Relaxed surfaces of MgPtZnO4 (P4122)

Miller indices refer to the conventional cell with roughly a = 6.0 Å, c = 8.5 Å. A slab's termination, or an adsorbate's site, needn't be the most stable one. Unless it was free, the lattice is the bulk crystal's, which may come from another functional.

A (001) slab (16 Mg, 64 O, 16 Pt and 16 Zn atoms), relaxed in r2SCAN:
112
Lattice="8.4919 0 0 0 8.4919 0 0 0 31.3576" pbc="T T F"
Zn 2.892 7.678 7.937
O 5.259 7.535 8.023
O 1.236 3.345 8.087
O 3.107 5.441 8.098
O 7.308 0.963 8.164
O 3.29 1.102 8.315
Pt 5.363 1.079 8.284
O 5.186 3.041 8.316
Mg 3.221 3.33 8.273
Pt 1.106 5.295 8.294
O 1.018 7.33 8.258
Mg 7.357 7.46 8.255
O 7.585 5.409 8.386
Zn 0.029 2.19 9.075
Zn 4.508 6.259 9.264
O 5.148 1.111 10.24
O 0.955 5.463 10.246
Pt 3.116 1.113 10.347
O 3.218 3.127 10.316
Mg 5.298 3.221 10.306
O 7.431 7.351 10.293
Mg 0.954 7.558 10.327
O 1.12 1.081 10.404
Pt 7.421 5.337 10.377
O 3.07 7.554 10.42
O 7.379 3.293 10.465
O 5.44 5.225 10.499
Zn 2.119 4.231 11.448
Zn 6.36 8.47 11.449
O 3.053 0.966 12.37
O 5.378 3.185 12.396
O 7.327 5.183 12.422
O 1.114 7.471 12.388
Mg 0.98 1.031 12.467
Pt 7.385 3.147 12.485
Mg 5.247 5.231 12.517
Pt 3.121 7.409 12.46
O 7.441 1.138 12.556
O 0.935 3.11 12.603
O 3.198 5.406 12.552
O 5.167 7.337 12.586
Zn 4.214 2.121 13.545
Zn 8.467 6.37 13.551
O 0.994 1.153 14.536
O 7.504 3.092 14.516
O 3.254 7.349 14.483
Mg 7.449 1.013 14.617
Pt 1.059 3.16 14.62
Mg 3.195 5.269 14.617
O 5.232 5.39 14.558
Pt 5.301 7.401 14.607
O 5.363 0.953 14.716
O 3.068 3.23 14.678
O 1.118 5.207 14.732
O 7.309 7.466 14.685
Zn 2.095 0.007 15.671
Zn 6.341 4.239 15.687
O 1.117 3.293 16.642
O 5.364 7.531 16.626
O 7.314 1.016 16.679
Pt 5.305 1.085 16.738
Mg 3.203 3.233 16.741
O 3.063 5.272 16.672
Mg 7.441 7.469 16.741
O 3.258 1.154 16.841
O 5.24 3.093 16.821
Pt 1.055 5.337 16.751
O 0.986 7.348 16.799
O 7.5 5.389 16.874
Zn 8.46 2.125 17.813
Zn 4.221 6.368 17.807
O 5.181 1.136 18.755
O 3.195 3.108 18.802
O 0.921 5.401 18.771
O 7.444 7.332 18.805
Mg 1.001 7.507 18.841
Pt 3.139 1.099 18.873
Mg 5.226 3.215 18.891
Pt 7.367 5.328 18.897
O 3.081 7.554 18.936
O 1.133 1.061 18.962
O 7.299 3.28 18.988
O 5.36 5.267 18.97
Zn 6.365 0.015 19.909
Zn 2.114 4.267 19.909
O 3.133 0.953 20.892
O 7.316 5.184 20.938
O 1.194 7.513 20.858
O 7.464 1.119 21.042
Pt 7.362 3.133 21.011
O 5.366 3.165 20.954
Mg 5.2 5.18 21.03
Pt 3.175 7.401 20.981
Mg 1.052 1.025 21.052
O 0.902 3.135 21.118
O 3.185 5.387 21.065
O 5.201 7.275 21.111
Zn 0.262 6.479 22.094
Zn 4.275 2.056 22.283
O 0.94 1.205 23.041
O 7.536 3.144 23.043
O 3.339 7.329 22.971
Mg 7.467 0.916 23.084
Pt 1.117 3.167 23.074
Mg 3.111 5.278 23.103
O 5.264 5.407 23.1
Pt 5.351 7.443 23.063
O 3.062 3.283 23.193
O 5.482 0.901 23.271
O 1.013 5.202 23.334
O 7.353 7.297 23.26
Zn 7.138 5.06 23.421

A (001) slab (8 Mg, 32 O, 8 Pt and 8 Zn atoms), relaxed in r2SCAN with the first 28 atoms held:
56
Lattice="6.0047 0 0 0 6.0047 0 0 0 30.4019" pbc="T T F"
O 2.867 4.49 11.419
Mg 1.436 0 11.528
Pt 1.462 3.002 11.528
O 0.089 4.468 11.458
O 0.089 1.537 11.599
O 2.867 1.514 11.638
Zn 4.504 4.504 12.593
O 1.514 2.867 13.549
O 1.537 0.089 13.588
O 4.468 0.089 13.729
Mg 0 1.436 13.658
Pt 3.002 1.462 13.658
O 4.49 2.867 13.767
Zn 1.501 4.504 14.723
O 3.138 1.514 15.679
O 5.916 1.537 15.717
Mg 4.569 0 15.788
Pt 4.543 3.002 15.788
O 3.138 4.49 15.897
O 5.916 4.468 15.858
Zn 1.501 1.501 16.853
O 4.49 3.138 17.809
O 4.468 5.916 17.847
Pt 3.002 4.543 17.918
Mg 0 4.569 17.918
O 1.514 3.138 18.027
O 1.537 5.916 17.988
Zn 4.504 1.501 18.982
O 3.241 1.469 7.198
O 5.898 1.475 7.253
O 5.833 4.379 7.345
Mg 4.566 5.968 7.307
Pt 4.576 2.904 7.371
O 3.208 4.392 7.417
Zn 1.591 1.471 8.176
O 4.494 3.122 9.317
Mg 0.07 4.576 9.347
Pt 3.023 4.53 9.392
O 4.5 5.885 9.365
O 1.54 3.119 9.508
O 1.589 5.914 9.458
Zn 4.506 1.44 10.488
Mg 1.449 0.038 20.039
O 0.139 4.486 19.974
O 2.893 4.472 19.968
O 0.072 1.541 20.144
O 2.849 1.523 20.068
Pt 1.488 2.998 20.052
Zn 4.68 4.246 21.136
Mg 5.779 1.294 22.137
O 1.616 2.952 22.099
O 1.419 0.122 22.178
Pt 2.97 1.447 22.275
O 4.462 2.793 22.406
O 4.21 5.835 22.393
Zn 2.555 4.611 22.528

A (110) slab (12 Mg, 48 O, 12 Pt and 12 Zn atoms), relaxed in r2SCAN:
84
Lattice="8.4919 0 0 0 8.5188 0 0 0 27.0578" pbc="T T F"
O 7.513 0.154 7.984
O 0.978 6.336 7.982
O 5.426 2.054 8.139
O 3.066 4.436 8.14
Mg 5.283 0.12 8.25
Pt 7.399 2.154 8.324
Pt 1.093 4.335 8.324
Mg 3.21 6.369 8.25
O 5.382 6.61 8.313
O 3.11 8.398 8.314
O 0.933 2.294 8.384
O 7.559 4.195 8.384
Zn 7.473 6.556 8.38
Zn 1.019 8.453 8.38
Zn 4.245 3.244 9.087
Pt 3.189 0.06 10.332
O 7.492 2.244 10.284
O 1.001 4.243 10.283
Pt 5.303 6.428 10.332
O 3.257 6.556 10.286
O 5.235 8.451 10.286
O 1.211 0.166 10.351
Mg 1.081 2.201 10.402
Mg 7.411 4.288 10.402
O 5.333 4.402 10.45
O 7.281 6.323 10.35
O 3.159 2.085 10.45
Zn 6.357 1.087 11.435
Zn 2.135 5.4 11.435
Mg 1.017 0.047 12.375
O 3.123 0.179 12.372
O 1.161 2.125 12.425
O 7.331 4.363 12.425
O 5.369 6.309 12.372
Mg 7.475 6.441 12.375
Pt 3.172 2.19 12.499
Pt 5.319 4.298 12.498
O 1.016 6.515 12.55
O 5.213 2.28 12.576
O 3.279 4.208 12.576
O 7.476 8.492 12.55
Zn 0 3.244 13.527
Zn 4.246 7.503 13.531
O 3.23 2.255 14.508
O 5.262 4.232 14.508
O 7.525 6.539 14.482
O 0.967 8.467 14.482
Pt 7.418 0.039 14.56
O 5.407 0.103 14.633
Pt 1.074 6.449 14.559
O 3.085 6.384 14.633
O 7.369 2.05 14.686
Mg 5.263 2.181 14.683
Mg 3.229 4.306 14.683
O 1.123 4.438 14.686
Zn 2.111 1.141 15.623
Zn 6.381 5.347 15.623
O 7.405 0.143 16.608
O 1.087 6.345 16.608
Mg 5.327 0.028 16.656
O 5.457 2.063 16.708
Pt 7.435 2.168 16.726
Pt 1.056 4.319 16.726
O 3.035 4.425 16.707
Mg 3.165 6.46 16.656
O 0.989 2.296 16.772
O 7.502 4.192 16.772
O 5.246 6.504 16.774
O 3.245 8.502 16.775
Zn 0 7.503 17.971
Pt 3.153 0.076 18.734
Zn 5.265 2.296 18.678
O 7.356 2.35 18.744
O 1.136 4.139 18.744
Zn 3.227 4.194 18.677
Pt 5.339 6.414 18.734
O 3.313 6.554 18.674
O 5.179 8.455 18.674
Mg 1.036 2.11 18.808
Mg 7.455 4.38 18.808
O 1.179 0.176 18.918
O 7.312 6.313 18.918
O 3.268 2.076 19.075
O 5.225 4.414 19.074

A (100) slab (8 Mg, 32 O, 8 Pt and 8 Zn atoms), relaxed in r2SCAN with the first 22 atoms held:
56
Lattice="6.0047 0 0 0 8.5188 0 0 0 26.3293" pbc="T T F"
O 0.089 0.07 11.717
O 2.867 0.109 11.739
O 3.138 4.15 11.739
O 5.916 4.189 11.717
Mg 0 2.13 11.817
Pt 3.002 2.13 11.792
Zn 1.501 5.324 11.753
Zn 4.504 7.454 11.753
O 1.537 2.059 13.165
O 4.468 2.2 13.165
Mg 1.436 0 13.253
Mg 4.569 4.259 13.253
O 4.468 6.319 13.342
O 1.537 6.46 13.342
Mg 0 6.389 14.689
Pt 3.002 6.389 14.715
Zn 4.504 1.065 14.754
Zn 1.501 3.195 14.754
O 5.916 4.33 14.79
O 3.138 4.368 14.768
O 0.089 8.448 14.79
O 2.867 8.41 14.768
Mg 1.822 0.234 7.421
Mg 4.183 4.026 7.421
O 4.398 6.03 7.353
O 1.606 6.749 7.353
O 3.003 2.13 7.508
Mg 0 6.388 8.473
O 0.163 0.244 8.624
O 5.843 4.018 8.625
Zn 4.432 1.184 8.73
Zn 1.574 3.076 8.73
Pt 3.002 6.389 8.745
O 3.006 4.403 8.919
O 2.999 8.376 8.92
O 4.561 6.244 10.106
O 1.444 6.535 10.107
Pt 1.452 0.027 10.249
Pt 4.553 4.233 10.249
O 1.516 2.033 10.412
O 4.491 2.227 10.412
O 4.498 6.276 16.132
O 1.521 6.497 16.113
Pt 1.462 0.022 16.281
O 4.379 2.261 16.347
Pt 4.532 4.255 16.284
O 1.447 2.033 16.415
Zn 1.507 4.967 17.305
Zn 4.525 7.759 17.415
O 0.109 0.138 17.704
O 2.859 0.094 17.73
O 5.919 4.122 17.706
Pt 3.046 2.086 17.838
O 3.148 4.133 17.754
Mg 5.925 2.125 17.908
O 4.372 1.892 19.141

A (103) slab (16 Mg, 64 O, 16 Pt and 16 Zn atoms), relaxed in r2SCAN with the first 44 atoms held:
112
Lattice="6.0047 0 0 0 19.9267 0 0 0 24.5769" pbc="T T F"
O 2.867 2.226 10.813
O 3.138 12.213 10.802
O 5.916 12.25 10.828
O 0.089 2.223 10.858
O 1.514 7.097 10.866
O 4.468 17.12 10.881
O 1.537 17.18 11.008
O 4.49 7.191 11.063
Zn 1.501 9.079 11.227
Zn 4.504 19.042 11.227
Pt 1.462 0.928 11.548
Mg 4.569 10.891 11.548
Mg 0 15.932 11.52
Pt 3.002 15.909 11.531
Mg 0 5.85 11.576
Pt 3.002 5.874 11.565
Zn 4.504 2.74 11.869
Zn 1.501 12.703 11.869
O 4.49 14.591 12.033
O 1.537 4.602 12.088
O 4.468 4.663 12.216
O 1.514 14.685 12.231
O 0.089 19.559 12.238
O 5.916 9.532 12.269
O 3.138 9.569 12.294
O 2.867 19.556 12.283
Pt 4.543 8.177 12.832
Mg 1.436 18.14 12.832
O 1.514 1.669 13.433
O 3.138 6.785 13.369
O 5.916 6.822 13.395
O 4.468 11.691 13.448
O 0.089 16.721 13.425
O 2.867 16.725 13.38
O 4.49 1.762 13.63
O 1.537 11.752 13.575
Zn 1.501 3.651 13.794
Zn 4.504 13.613 13.794
Mg 0 0.422 14.143
Pt 3.002 0.445 14.132
Mg 4.569 5.463 14.115
Mg 0 10.504 14.087
Pt 3.002 10.48 14.098
Pt 1.462 15.426 14.115
O 3.313 0.463 7.272
Mg 1.675 8.895 7.965
Pt 4.079 18.85 7.959
O 3.044 17.272 8.111
O 2.975 7.531 8.2
O 0.187 7.67 8.196
O 1.504 12.398 8.218
O 5.683 17.654 8.341
O 4.519 2.651 8.389
O 1.581 2.642 8.48
O 4.47 12.568 8.498
Mg 0.044 1.517 8.94
Pt 2.998 11.248 8.874
Pt 3.05 1.445 8.958
Zn 4.522 4.395 8.974
Pt 1.506 6.412 8.962
Zn 1.47 14.071 9.032
Mg 4.53 16.254 8.998
Mg 0.012 11.352 9.051
Zn 4.553 8.131 9.205
Zn 1.371 18.033 9.21
O 4.66 0.132 9.427
O 1.467 10.015 9.49
O 1.545 0.171 9.638
O 4.533 10.061 9.573
O 0.106 5.12 9.686
O 2.863 5.067 9.732
O 3.103 14.934 9.723
O 5.89 14.921 9.672
Mg 1.447 3.637 10.22
Pt 4.514 13.557 10.254
Zn 1.491 7.226 14.474
O 4.487 9.161 14.593
Zn 4.499 17.166 14.552
O 1.533 19.096 14.623
O 5.905 4.102 14.795
O 1.539 9.263 14.787
O 0.094 14.099 14.77
O 4.454 19.15 14.82
O 3.138 4.147 14.893
O 2.85 14.131 14.858
Pt 4.549 2.768 15.414
Mg 1.404 12.672 15.509
O 5.922 1.442 15.943
O 3.183 1.307 16.01
O 4.487 6.275 16.019
O 0.084 11.198 15.997
O 2.837 11.239 15.957
O 1.525 16.19 15.99
O 1.491 6.297 16.131
O 4.543 16.237 16.237
Zn 1.136 18.075 16.263
Zn 4.411 8.18 16.425
Mg 0.016 5.059 16.639
Pt 2.953 5.068 16.613
Pt 3.062 14.935 16.637
Zn 1.529 2.16 16.665
Pt 1.432 9.784 16.71
Zn 4.497 11.943 16.697
Mg 5.979 14.918 16.67
Mg 4.788 19.889 16.673
O 4.472 3.805 17.125
O 1.539 13.786 17.163
O 1.508 3.903 17.319
O 4.475 13.734 17.262
O 0.016 8.775 17.354
O 2.888 8.826 17.399
O 0.177 18.948 17.495

A (211) slab (16 Mg, 64 O, 16 Pt and 16 Zn atoms), relaxed in r2SCAN with the first 44 atoms held:
112
Lattice="10.4224 0 0 -3.5034 11.5069 0 0 0 24.5744" pbc="T T F"
Mg 5.222 0.743 10.385
Pt -0.842 3.681 10.424
Mg 2.632 9.453 10.413
Pt 4.324 3.626 10.458
Pt 3.47 6.551 10.475
Mg -2.654 9.361 10.469
Zn 8.698 0.253 10.761
Zn 6.947 6.008 10.761
O 6.005 2.599 10.927
O 4.257 8.324 10.999
O 0.007 5.369 11.11
O 5.044 5.436 11.095
O -0.913 8.466 11.12
O 3.351 11.228 11.128
O 0.779 2.722 11.169
O -1.741 11.096 11.183
Pt -0.011 10.17 11.688
Mg 1.741 4.471 11.777
O 4.439 0.38 12.285
O 8.86 3.424 12.325
O 3.475 3.468 12.272
O 2.684 6.211 12.292
O 1.719 9.298 12.282
O 7.05 9.189 12.375
O 9.665 0.54 12.504
O 7.854 6.254 12.473
Zn 6.957 2.867 12.682
Zn 5.206 8.62 12.681
Mg -1.741 8.063 12.946
Pt 0.011 2.364 13.036
Mg 4.309 5.175 13.03
Mg -0.827 5.266 12.974
Pt -2.639 10.946 13.019
Pt 2.617 11.001 12.985
Zn 3.487 1.821 13.322
Zn 1.735 7.573 13.322
O -0.957 9.919 13.488
O 0.798 4.137 13.56
O 1.585 1.249 13.656
O 6.969 1.182 13.671
O 6.05 4.279 13.681
O 5.222 6.909 13.744
O -0.109 7.042 13.689
O 4.239 10.042 13.73
O 2.145 6.153 7.047
O 1.242 9.091 6.98
O 9.005 0.322 7.247
O 7.134 6.083 7.269
O 7.976 3.156 7.403
O 6.297 8.961 7.458
Pt 2.575 7.909 7.564
Zn 3.816 11.253 7.839
Mg 9.631 2.098 7.889
Mg 8.666 4.982 7.876
Zn 5.451 5.702 7.945
Mg 4.443 2.081 8.026
Pt 7.85 7.789 7.97
Pt 7.005 10.782 7.953
O 0.896 1.077 8.332
Zn 1.406 5.14 8.423
O -0.91 6.75 8.376
Zn 0.11 9.512 8.405
O 6.065 1.131 8.452
O 5.219 3.812 8.546
O -0.067 3.951 8.548
O 3.44 9.548 8.519
O 4.191 6.943 8.597
O -1.826 9.594 8.592
Pt 6.989 2.857 9.098
Mg 5.144 8.666 9.121
O 3.578 1.87 9.731
O 8.679 1.973 9.73
O 7.88 4.553 9.743
O 6.902 7.659 9.688
O 6.162 10.401 9.704
O 2.685 4.737 9.944
O 0.888 10.444 9.902
O 1.851 7.574 9.993
Zn 1.704 1.288 10.075
Zn -0.022 7.05 10.114
Pt 6.938 5.998 14.258
Mg 8.682 0.272 14.355
O 9.635 2.016 14.836
O 8.714 5.17 14.845
O 7.875 7.74 14.786
O 4.71 2.08 14.869
O 1.91 10.764 14.909
O 6.981 10.854 14.87
O 2.634 7.803 15.032
O 3.54 4.765 15.124
Zn 1.449 4.547 15.41
Zn 6.68 9.076 15.409
Zn -0.029 10.378 15.393
Pt -0.802 6.935 15.529
Mg 6.283 1.103 15.624
Zn 8.498 3.366 15.62
Mg 5.482 3.864 15.571
Pt 4.264 6.693 15.63
Pt 3.448 9.628 15.616
Mg 0.84 1.084 15.668
Pt 3.131 2.463 15.923
O 5.979 5.762 16.017
O 2.703 0.524 16.14
O 5.031 8.498 16.056
O 4.245 11.347 16.06
O 6.914 2.813 16.305
O -0.056 8.606 16.251
O 0.67 6.005 16.365
O 1.338 2.883 16.484
Mg 1.646 7.638 16.85
O 3.412 6.779 17.315
O 2.795 9.164 17.314

A (112) slab (16 Mg, 64 O, 16 Pt and 16 Zn atoms), relaxed in r2SCAN:
112
Lattice="8.4919 0 0 0 12.0284 0 0 0 26.3087" pbc="T T F"
O 1.202 0.777 7.276
Mg 3.118 0.757 7.275
O 1.234 3.709 7.303
O 1.001 9.819 7.326
O 8.158 7.453 7.546
Pt 7.607 9.306 7.59
O 5.821 8.624 7.896
Mg 0.978 5.288 8.515
O 3.208 2.175 8.581
Pt 1.136 2.32 8.59
Zn 6.471 6.844 8.578
O 7.612 11.207 8.589
Pt 1.162 11.28 8.622
O 3.249 11.327 8.551
O 7.624 2.398 8.685
O 7.453 5.219 8.74
O 3.036 5.434 8.659
O 3.16 8.132 8.697
Mg 1.271 8.283 8.652
Zn 4.317 9.608 8.729
Zn 3.998 3.896 9.002
Zn 6.806 0.778 9.199
O 1.199 0.774 10
O 0.968 3.788 9.992
O 1.192 6.768 9.98
O 1.057 9.815 10.033
Mg 3.26 0.771 10.137
Pt 7.432 3.815 10.104
Pt 3.2 6.765 10.107
O 5.424 3.783 10.247
O 5.295 0.761 10.31
O 5.257 6.827 10.269
Mg 7.572 9.901 10.266
O 5.492 9.848 10.356
O 7.383 2.415 11.649
Zn 2.148 3.8 11.624
O 7.385 5.145 11.635
O 3.271 5.374 11.605
Zn 0.056 6.797 11.576
O 3.358 8.173 11.625
O 7.412 8.401 11.624
Zn 0.103 0.823 11.677
O 3.253 2.166 11.657
Mg 5.289 2.332 11.661
Mg 5.308 5.282 11.665
Pt 5.395 8.287 11.67
Zn 2.173 9.769 11.655
Pt 5.378 11.333 11.697
O 7.389 11.291 11.682
O 3.336 11.43 11.691
O 5.313 6.811 13.036
O 5.449 9.802 13.044
O 5.229 0.794 13.059
O 5.444 3.79 13.059
Mg 3.277 6.765 13.135
O 1.198 0.792 13.249
Pt 3.195 0.809 13.154
O 0.983 3.788 13.25
Pt 7.441 3.773 13.154
Mg 7.523 9.845 13.173
O 1.203 6.809 13.265
O 1.067 9.799 13.272
Mg 1.043 2.251 14.648
Zn 4.349 3.759 14.632
O 7.581 5.181 14.618
Pt 1.132 5.277 14.611
O 3.143 5.319 14.627
Pt 1.149 8.323 14.638
Mg 1.062 11.329 14.644
Zn 6.394 0.782 14.685
O 3.137 2.167 14.66
O 7.499 2.416 14.651
Zn 6.418 6.841 14.653
O 3.166 8.21 14.685
O 7.604 8.437 14.684
Zn 4.302 9.813 14.732
O 7.517 11.236 14.703
O 3.139 11.466 14.673
O 1.049 3.821 15.998
Mg 3.326 6.71 16.043
O 1.246 6.762 15.952
O 1.011 9.784 16.04
O 1.178 0.799 16.062
Pt 3.186 0.767 16.205
Mg 7.506 3.811 16.171
Pt 7.446 9.845 16.202
O 5.214 0.794 16.317
O 5.445 3.808 16.309
O 5.303 6.795 16.276
O 5.438 9.842 16.329
Zn 2.56 3.804 17.109
Zn 8.244 0.686 17.306
O 3.378 2.184 17.624
Zn 0.072 7.003 17.58
O 7.406 8.479 17.611
O 7.282 11.176 17.649
O 3.207 11.392 17.569
Pt 5.382 2.262 17.719
O 7.454 2.407 17.727
Pt 5.408 5.33 17.686
O 3.366 5.404 17.72
Mg 5.517 8.327 17.657
Zn 2.225 9.766 17.73
O 7.495 5.283 17.758
Mg 5.224 11.322 17.793
O 1.575 7.986 18.412
Pt 3.361 7.304 18.719
O 3.912 9.157 18.763
O 5.48 0.873 19.005
O 5.448 3.805 19.032
Mg 7.364 3.825 19.034
O 5.247 6.791 18.983

A (102) slab (12 Mg, 48 O, 12 Pt and 12 Zn atoms), relaxed in r2SCAN with the first 36 atoms held:
84
Lattice="6.0047 0 0 0 14.724 0 0 0 24.7637" pbc="T T F"
O 4.49 1.295 10.477
Mg 1.436 4.929 10.645
O 1.514 8.436 10.634
Zn 1.501 10.451 10.644
Mg 4.569 12.291 10.645
Zn 1.501 14.131 10.645
O 1.514 1.421 10.655
O 4.49 8.562 10.812
O 2.867 3.63 11.432
O 0.089 3.635 11.476
Pt 3.002 7.353 11.536
Mg 0 7.332 11.551
O 3.138 11.119 11.61
O 5.916 11.078 11.591
O 1.537 6.192 12.273
Zn 4.504 0.639 12.382
Pt 1.462 2.48 12.382
Zn 4.504 4.321 12.382
O 4.468 6.274 12.388
Pt 4.543 9.842 12.382
O 4.468 13.41 12.376
O 1.537 13.491 12.491
O 3.138 8.565 13.154
O 5.916 8.606 13.172
Pt 3.002 12.331 13.227
Mg 0 12.352 13.213
O 0.089 1.325 13.287
O 2.867 1.329 13.332
O 4.49 11.121 13.952
Mg 1.436 0.031 14.119
O 1.514 3.539 14.108
Zn 1.501 5.553 14.119
Mg 4.569 7.393 14.119
Zn 1.501 9.233 14.119
O 1.514 11.248 14.13
O 4.49 3.665 14.286
O 1.511 13.192 7.124
O 4.455 13.41 7.373
Mg 1.605 9.697 7.503
Zn 1.486 0.289 7.627
O 2.937 8.421 7.938
O 0.14 8.518 7.923
Pt 2.982 12.23 8.016
Mg 6.002 12.349 8.14
O 5.918 1.127 8.17
O 3.075 1.199 8.207
Zn 4.514 9.175 8.825
O 1.446 11.09 8.787
Pt 1.48 7.414 8.88
O 4.521 11.145 8.868
Pt 4.513 14.72 8.917
O 4.431 3.612 8.98
O 1.553 3.657 9.088
Zn 4.51 5.42 9.266
Mg 5.988 2.539 9.59
Pt 2.987 2.508 9.74
O 3.136 13.45 9.738
O 0.088 6.272 9.833
O 5.912 13.516 9.751
O 2.851 6.243 9.876
O 0.107 13.405 14.943
O 2.83 13.415 14.911
Pt 2.962 2.445 15
Mg 6 2.409 14.98
O 5.911 6.149 15.069
O 3.151 6.208 15.095
Zn 4.496 14.14 15.485
O 1.507 1.323 15.706
O 4.485 8.554 15.836
O 4.427 1.309 15.919
Pt 4.519 4.975 15.878
O 1.485 8.6 15.926
Zn 4.411 10.508 15.94
Pt 1.432 12.126 15.924
Pt 2.945 7.501 16.649
O 3.05 3.695 16.685
O 5.871 3.699 16.734
Mg 0 7.503 16.672
O 2.886 11.312 16.803
O 6.004 11.279 16.77
Zn 1.426 4.739 17.109
Mg 4.473 2.55 17.364
O 4.459 6.308 17.375
O 1.477 6.505 17.583

A (210) slab (16 Mg, 64 O, 16 Pt and 16 Zn atoms), relaxed in r2SCAN:
112
Lattice="8.5188 0 0 0 13.4269 0 0 0 25.1591" pbc="T T F"
O 6.886 0.116 6.487
O 8.429 11.506 7.075
Pt 0.036 0.034 7.478
O 4.698 11.541 7.455
Pt 6.519 11.947 7.516
O 2.076 6.632 7.841
O 6.708 6.684 8.003
Mg 0.202 6.766 8.036
O 1.88 0.061 8.118
O 0.106 1.911 8.195
Zn 0.792 10.326 8.305
O 4.17 2.187 8.444
Zn 7.256 3.041 8.356
Mg 6.354 8.578 8.549
Mg 2.199 2.063 8.58
O 8.446 8.692 8.635
O 4.411 8.845 8.585
O 2.103 3.954 9.13
Zn 3.219 7.404 9.052
O 6.35 10.598 9.077
Mg 4.07 3.986 9.242
Pt 4.338 10.711 9.217
O 6.171 4.117 9.275
Zn 4.989 0.867 9.397
O 2.297 10.822 9.358
O 4.379 5.938 9.947
Pt 6.411 6.022 9.864
O 8.426 6.126 9.941
O 4.149 12.632 9.966
O 0.133 12.8 10.024
Pt 2.102 12.766 9.967
O 2.012 1.264 10.505
Mg 8.506 1.31 10.531
O 6.519 7.942 10.497
O 6.444 1.359 10.599
Zn 1.101 4.612 10.556
Pt 0.015 8.069 10.583
Zn 7.457 11.4 10.632
O 2.027 8.089 10.724
O 4.189 10.109 11.145
Mg 6.312 3.331 11.226
O 4.279 3.462 11.245
O 0.107 9.959 11.227
O 8.38 3.246 11.283
Mg 2.165 10.079 11.307
O 6.225 5.31 11.8
Zn 3.133 2.038 11.911
Pt 4.219 5.351 11.925
Zn 5.312 8.724 11.922
Mg 4.265 12.006 11.936
O 2.232 12.054 11.853
O 2.204 5.459 12.029
O 6.296 12.148 11.973
Pt 6.378 0.652 12.524
O 8.389 0.791 12.54
O 0.096 7.492 12.528
O 4.356 0.564 12.631
O 4.129 7.265 12.619
Pt 2.118 7.404 12.635
O 6.463 2.597 13.13
Pt 8.479 2.705 13.234
Zn 7.393 6.018 13.248
O 2.037 9.335 13.186
Mg 0.006 9.477 13.223
Zn 1.052 12.759 13.237
O 6.492 9.429 13.306
O 1.966 2.746 13.36
O 0.02 4.594 13.914
Mg 2.053 4.726 13.933
O 4.12 4.81 13.876
Mg 6.424 11.404 13.852
O 4.367 11.524 13.932
O 8.448 11.373 14.014
O 6.286 13.394 14.435
Zn 3.197 10.083 14.527
Zn 5.361 3.444 14.603
O 2.184 6.697 14.56
Mg 4.246 6.746 14.628
Pt 4.275 13.414 14.576
O 2.26 0.114 14.662
O 6.271 6.792 14.654
O 4.393 8.683 15.135
O 4.167 1.931 15.218
O 0.12 2.118 15.212
Pt 6.361 8.717 15.192
O 8.409 8.851 15.193
Pt 2.152 2.035 15.295
Zn 0.729 7.19 15.762
O 6.557 10.661 15.801
O 1.912 3.939 15.884
Mg 8.329 4.07 15.917
Pt 0.079 10.772 15.943
O 6.363 4.102 16.029
Zn 7.478 0.652 16.107
O 2.091 10.885 16.082
O 4.187 12.791 16.524
Mg 6.458 5.993 16.579
O 0.151 12.638 16.574
Mg 2.095 12.905 16.61
O 8.429 5.869 16.715
Zn 2.996 5.015 16.803
Zn 5.052 11.157 16.854
O 4.365 6.145 16.964
O 6.139 7.995 17.041
Mg 4.462 1.29 17.123
O 2.449 1.372 17.156
O 6.335 1.424 17.318
Pt 2.26 9.536 17.643
Pt 4.296 8.022 17.681
O 0.438 9.942 17.704
O 4.17 9.977 18.084
O 2.627 7.94 18.672
